Relaxed structures: P-43m Cu3VSe4(110) on Fd-3m Si(110)

1 cell of Cu3VSe4(110) on 2 of Si(110), with [001] along [001]; the film is strained by −2.1% and −2.1% in the plane and +1.8% along its normal. The learned potential PET-MAD placed the film on the substrate, for up to three pairs of terminations. DFT then relaxed up to 6 Å on each side of the interface, with the rest of the substrate held and the rest of the film rigid, and the same atoms of each slab alone.

The interface (18 Cu, 4 H, 24 Se, 48 Si and 6 V atoms), relaxed in r2SCAN+rVV10:
100
Lattice="0 5.431 0 -7.6806 0 0 0 0 61.44" pbc="T T F"
H -7.673 2.223 6.872
H -3.832 2.223 6.872
H -5.749 4.58 6.872
H -1.909 4.58 6.872
Si -5.753 0.02 8.087
Si -1.913 0.02 8.087
Si -7.672 1.355 8.088
Si -3.832 1.355 8.088
Si -7.675 2.723 9.988
Si -3.835 2.723 9.988
Si -5.754 4.077 9.986
Si -1.914 4.077 9.986
Si -5.758 0.004 11.902
Si -1.918 0.004 11.902
Si -7.677 1.359 11.9
Si -3.836 1.359 11.9
Si -3.84 2.716 13.815
Si 0 2.716 13.815
Si -5.76 4.073 13.815
Si -1.92 4.073 13.815
Si -5.76 0 15.735
Si -1.92 0 15.735
Si -3.84 1.358 15.735
Si 0 1.358 15.735
Si -3.84 2.716 17.655
Si 0 2.716 17.655
Si -5.76 4.073 17.655
Si -1.92 4.073 17.655
Si -5.76 0 19.575
Si -1.92 0 19.575
Si -3.84 1.358 19.575
Si 0 1.358 19.575
Si -3.84 2.716 21.496
Si 0 2.716 21.496
Si -5.76 4.073 21.496
Si -1.92 4.073 21.496
Si -5.76 0 23.416
Si -1.92 0 23.416
Si -3.84 1.358 23.416
Si 0 1.358 23.416
Si -3.849 2.723 25.345
Si -0.026 2.698 25.345
Si -5.792 4.057 25.322
Si -1.921 4.083 25.356
Si -5.86 0.022 27.205
Si -3.87 1.263 27.236
Si -0.042 1.442 27.337
Si -1.913 5.419 27.297
Si -3.775 3.015 28.724
Si -5.907 3.955 29.011
Si -1.824 4.14 29.289
Si -0.069 2.575 29.414
Se -5.383 0.142 30.766
Cu -3.422 4.246 30.9
Se -7.389 2.965 32.502
V -5.472 4.208 32.736
Cu -5.567 1.537 32.822
Se -3.553 2.824 32.751
Cu -7.438 4.082 34.636
Se -5.529 0.091 34.668
Se -1.645 0.075 34.729
Cu -3.585 4.167 34.719
Cu -1.647 1.439 36.658
Se -7.399 2.814 36.658
Se -3.572 2.81 36.657
V -1.642 4.16 36.659
Se -1.638 0.065 38.594
Se -5.477 0.062 38.715
Cu -7.399 4.114 38.654
Cu -3.557 4.112 38.653
Cu -5.488 1.439 40.65
Se -7.412 2.81 40.649
Se -3.559 2.814 40.65
V -5.483 4.16 40.65
Se -5.478 0.065 42.586
Cu -7.397 4.112 42.645
Cu -3.559 4.114 42.645
Se -1.637 0.062 42.706
Cu -1.647 1.439 44.642
Se -7.399 2.814 44.642
Se -3.572 2.81 44.641
V -1.642 4.16 44.642
Se -1.638 0.065 46.577
Cu -7.399 4.114 46.637
Cu -3.557 4.112 46.636
Se -5.477 0.062 46.698
Cu -5.488 1.439 48.633
Se -7.412 2.81 48.632
Se -3.559 2.814 48.633
V -5.483 4.16 48.634
Se -5.481 0.064 50.561
Cu -7.418 4.131 50.616
Se -1.673 0.066 50.719
Cu -3.576 4.072 50.651
Se -7.342 2.772 52.571
V -1.671 4.132 52.628
Cu -1.646 1.424 52.683
Se -3.554 2.85 52.69
Cu -7.314 4.493 54.091
Se -1.647 0.008 54.589

The strained slab of P-43m Cu3VSe4(110) alone (18 Cu, 24 Se and 6 V atoms), relaxed in r2SCAN+rVV10:
48
Lattice="0 5.431 0 -7.6806 0 0 0 0 38.4" pbc="T T F"
Se -5.529 5.401 7.269
Cu -3.597 4.268 7.646
Se -7.438 2.804 9.149
Cu -5.54 1.375 9.182
V -5.55 4.095 9.234
Se -3.556 2.714 9.314
Se -5.572 0.028 11.151
Cu -7.465 4.018 11.191
Se -1.695 0.004 11.287
Cu -3.648 4.092 11.252
Cu -1.701 1.376 13.213
Se -3.626 2.747 13.212
Se -7.453 2.752 13.213
V -1.696 4.097 13.213
Se -1.692 0.002 15.149
Cu -3.61 4.049 15.208
Cu -7.452 4.051 15.208
Se -5.53 0 15.269
Cu -5.541 1.376 17.205
Se -7.466 2.747 17.204
Se -3.612 2.752 17.205
V -5.536 4.097 17.205
Se -5.532 0.002 19.14
Cu -7.451 4.049 19.2
Cu -3.612 4.051 19.2
Se -1.69 0 19.261
Cu -1.701 1.376 21.196
Se -3.626 2.747 21.195
Se -7.453 2.752 21.196
V -1.696 4.097 21.197
Se -1.692 0.002 23.132
Cu -3.61 4.049 23.191
Cu -7.452 4.051 23.192
Se -5.53 0 23.253
Cu -5.541 1.376 25.188
Se -7.466 2.747 25.187
Se -3.612 2.752 25.188
V -5.536 4.097 25.189
Se -5.535 0.001 27.116
Cu -3.629 4.01 27.206
Cu -7.471 4.068 27.171
Se -1.727 0.003 27.274
Se -7.396 2.71 29.126
Cu -1.699 1.361 29.238
Se -3.607 2.787 29.245
V -1.725 4.069 29.182
Cu -7.367 4.431 30.646
Se -1.7 5.377 31.144
